Relaxed structures: Im-3m Li(111) on P-3m1 TiSe2(0001)

7 cells of Li(111) on 13 of TiSe2(0001), with [12-3] along [7-5-20]; the film is strained by −1.6% and −1.6% in the plane and +1.0% along its normal. The learned potential PET-MAD placed the film on the substrate, for up to three pairs of terminations. DFT then relaxed up to 6 Å on each side of the interface, with the rest of the substrate held and the rest of the film rigid, and the same atoms of each slab alone.

The interface (Li84Se52Ti26), relaxed in r2SCAN+rVV10:
162
Lattice="-3.5461 12.2842 0 -8.8654 -9.2132 0 0 0 34.56" pbc="T T F"
Se -8.868 -5.119 6.74
Se -5.322 -5.119 6.74
Se -10.641 -2.048 6.74
Se -7.095 -2.048 6.74
Se -3.548 -2.047 6.74
Se -8.868 1.024 6.74
Se -5.322 1.024 6.74
Se -1.775 1.024 6.74
Se -10.641 4.095 6.74
Se -7.095 4.095 6.74
Se -3.548 4.095 6.74
Se -5.322 7.166 6.74
Se -3.548 10.237 6.74
Ti -7.101 -6.153 8.259
Ti -8.874 -3.082 8.259
Ti -5.327 -3.082 8.259
Ti -10.647 -0.011 8.259
Ti -7.101 -0.011 8.259
Ti -3.554 -0.011 8.259
Ti -8.874 3.06 8.259
Ti -5.327 3.06 8.259
Ti -1.781 3.06 8.259
Ti -7.101 6.131 8.259
Ti -3.554 6.131 8.259
Ti -5.327 9.202 8.259
Ti -3.554 12.273 8.259
Se -8.868 -7.163 9.78
Se -7.095 -4.092 9.78
Se -8.868 -1.021 9.78
Se -5.322 -1.021 9.78
Se -1.776 -1.021 9.78
Se -10.642 2.05 9.78
Se -7.095 2.05 9.78
Se -3.549 2.05 9.78
Se -8.868 5.121 9.78
Se -5.322 5.121 9.78
Se -1.776 5.121 9.78
Se -7.095 8.192 9.78
Se -3.549 8.192 9.78
Se -8.897 -5.055 12.736
Se -3.601 -2.102 12.743
Se -8.798 1.008 12.727
Se -1.872 1.06 12.676
Se -10.558 4.149 12.681
Se -3.539 10.131 12.677
Se -5.287 -5.085 12.771
Se -10.63 -2.101 12.762
Se -7.1 -2.048 12.793
Se -5.377 1.038 12.762
Se -7.049 4.13 12.782
Se -3.607 4.114 12.784
Se -5.309 7.105 12.79
Ti -0.008 -0.002 13.935
Ti -7.122 -6.021 14.157
Ti -10.511 -0.053 14.162
Ti -3.661 -0.067 14.169
Ti -8.785 3.054 14.19
Ti -1.815 3.128 14.192
Ti -5.364 9.166 14.184
Ti -8.824 -3.025 14.331
Ti -5.401 -3.049 14.331
Ti -7.076 -0.069 14.328
Ti -5.348 3.014 14.307
Ti -3.473 6.136 14.307
Ti -7.116 6.195 14.298
Se -8.851 -7.24 15.602
Se -1.725 -0.973 15.604
Se -10.71 2.064 15.599
Se -3.494 1.987 15.898
Se -8.939 5.098 15.89
Se -5.32 5.114 15.86
Se -3.528 8.263 15.898
Se -7.115 -4.148 15.964
Se -8.905 -0.982 15.961
Se -5.27 -1.015 15.966
Se -7.154 1.995 15.962
Se -1.704 5.085 15.962
Se -7.107 8.26 15.959
Li -7.342 -6.298 17.242
Li -7.103 -2.044 17.18
Li -3.289 -0.145 17.248
Li -10.644 0.29 17.237
Li -3.632 4.108 17.179
Li -7.034 4.151 17.178
Li -5.299 7.078 17.179
Li -3.545 12.283 17.176
Li -1.422 2.814 17.278
Li -9.266 2.909 17.27
Li -5.282 9.636 17.271
Li -5.278 1.916 17.676
Li -8.114 6.667 17.68
Li -2.578 6.746 17.668
Li -8.955 -3.894 18.047
Li -4.581 -2.746 18.029
Li -7.767 0.493 18.061
Li -5.323 5.113 19.282
Li -2.656 1.526 19.364
Li -9.803 4.588 19.38
Li -3.536 9.228 19.355
Li -5.111 -0.294 19.847
Li -6.579 -4.656 19.859
Li -9.619 -1.214 19.852
Li -2.49 4.349 19.945
Li -0.027 0.001 20.005
Li -7.415 3.054 19.954
Li -6.089 7.964 19.953
Li -8.895 -6.381 20.405
Li -2.466 -1.436 20.405
Li -9.958 1.672 20.426
Li -7.101 -2.048 20.614
Li -4.836 2.49 20.796
Li -7.851 5.991 20.794
Li -3.313 6.857 20.8
Li -9.333 -3.658 21.729
Li -4.613 -3.188 21.739
Li -7.356 0.687 21.728
Li -2.429 1.18 22.046
Li -3.38 9.606 22.043
Li -10.21 4.588 22.053
Li -5.332 5.108 22.082
Li -6.851 -4.826 22.929
Li -9.637 -0.878 22.929
Li -4.825 -0.439 22.929
Li -0.012 0 22.929
Li -7.611 3.51 22.929
Li -2.798 3.948 22.929
Li -5.585 7.897 22.929
Li -9.128 -6.432 23.813
Li -7.101 -2.045 23.813
Li -2.289 -1.606 23.813
Li -9.888 1.903 23.813
Li -5.075 2.342 23.813
Li -7.861 6.291 23.813
Li -3.049 6.729 23.813
Li -9.38 -3.65 24.942
Li -4.567 -3.211 24.942
Li -7.354 0.737 24.942
Li -2.541 1.176 24.942
Li -10.14 4.686 24.942
Li -5.327 5.125 24.942
Li -3.301 9.512 24.942
Li -6.846 -4.819 25.973
Li -9.633 -0.871 25.973
Li -4.82 -0.432 25.973
Li -0.007 0.007 25.973
Li -7.606 3.517 25.973
Li -2.793 3.955 25.973
Li -5.58 7.904 25.973
Li -9.126 -6.425 26.664
Li -7.099 -2.038 26.664
Li -2.287 -1.599 26.664
Li -9.885 1.911 26.664
Li -5.073 2.35 26.664
Li -7.859 6.298 26.664
Li -3.046 6.737 26.664
Li -9.38 -3.645 28.008
Li -4.567 -3.206 28.008
Li -7.353 0.743 28.008
Li -2.541 1.181 28.008
Li -10.14 4.691 28.008
Li -5.327 5.13 28.008
Li -3.301 9.517 28.008

The strained slab of Im-3m Li(111) alone (Li84), relaxed in r2SCAN+rVV10:
84
Lattice="-3.5461 12.2842 0 -8.8654 -9.2132 0 0 0 25.6" pbc="T T F"
Li -6.864 -4.824 7.158
Li -9.658 -0.877 7.16
Li -4.842 -0.435 7.161
Li -0.023 0.002 7.162
Li -7.629 3.508 7.162
Li -2.81 3.947 7.164
Li -5.601 7.9 7.162
Li -9.135 -6.434 8.44
Li -7.118 -2.046 8.437
Li -2.301 -1.603 8.438
Li -9.902 1.897 8.442
Li -5.088 2.34 8.439
Li -7.874 6.287 8.439
Li -3.07 6.728 8.436
Li -9.399 -3.657 9.138
Li -4.584 -3.217 9.134
Li -7.368 0.729 9.143
Li -2.554 1.174 9.145
Li -10.152 4.675 9.141
Li -5.343 5.116 9.146
Li -3.319 9.502 9.146
Li -6.861 -4.825 10.232
Li -9.649 -0.878 10.236
Li -4.833 -0.439 10.236
Li -0.02 0 10.236
Li -7.621 3.508 10.236
Li -2.807 3.953 10.238
Li -5.603 7.899 10.234
Li -9.14 -6.432 11.312
Li -7.114 -2.045 11.311
Li -2.299 -1.606 11.313
Li -9.899 1.903 11.315
Li -5.085 2.344 11.313
Li -7.878 6.289 11.313
Li -3.069 6.734 11.311
Li -9.393 -3.652 12.224
Li -4.58 -3.213 12.223
Li -7.365 0.736 12.226
Li -2.552 1.175 12.228
Li -10.154 4.684 12.226
Li -5.343 5.124 12.227
Li -3.314 9.512 12.228
Li -6.856 -4.819 13.332
Li -9.642 -0.871 13.332
Li -4.83 -0.432 13.332
Li -0.017 0.006 13.332
Li -7.616 3.516 13.332
Li -2.803 3.955 13.332
Li -5.589 7.904 13.332
Li -9.133 -6.426 14.216
Li -7.106 -2.038 14.216
Li -2.294 -1.6 14.216
Li -9.893 1.91 14.216
Li -5.08 2.349 14.216
Li -7.866 6.297 14.216
Li -3.054 6.736 14.216
Li -9.385 -3.643 15.345
Li -4.572 -3.204 15.345
Li -7.358 0.744 15.345
Li -2.546 1.183 15.345
Li -10.145 4.693 15.345
Li -5.332 5.131 15.345
Li -3.306 9.519 15.345
Li -6.851 -4.812 16.376
Li -9.637 -0.864 16.376
Li -4.825 -0.425 16.376
Li -0.012 0.014 16.376
Li -7.611 3.523 16.376
Li -2.798 3.962 16.376
Li -5.585 7.911 16.376
Li -9.13 -6.418 17.066
Li -7.104 -2.031 17.066
Li -2.291 -1.592 17.066
Li -9.89 1.918 17.066
Li -5.078 2.357 17.066
Li -7.864 6.305 17.066
Li -3.051 6.744 17.066
Li -9.385 -3.638 18.41
Li -4.572 -3.199 18.41
Li -7.358 0.749 18.41
Li -2.546 1.188 18.41
Li -10.145 4.698 18.41
Li -5.332 5.137 18.41
Li -3.305 9.524 18.41
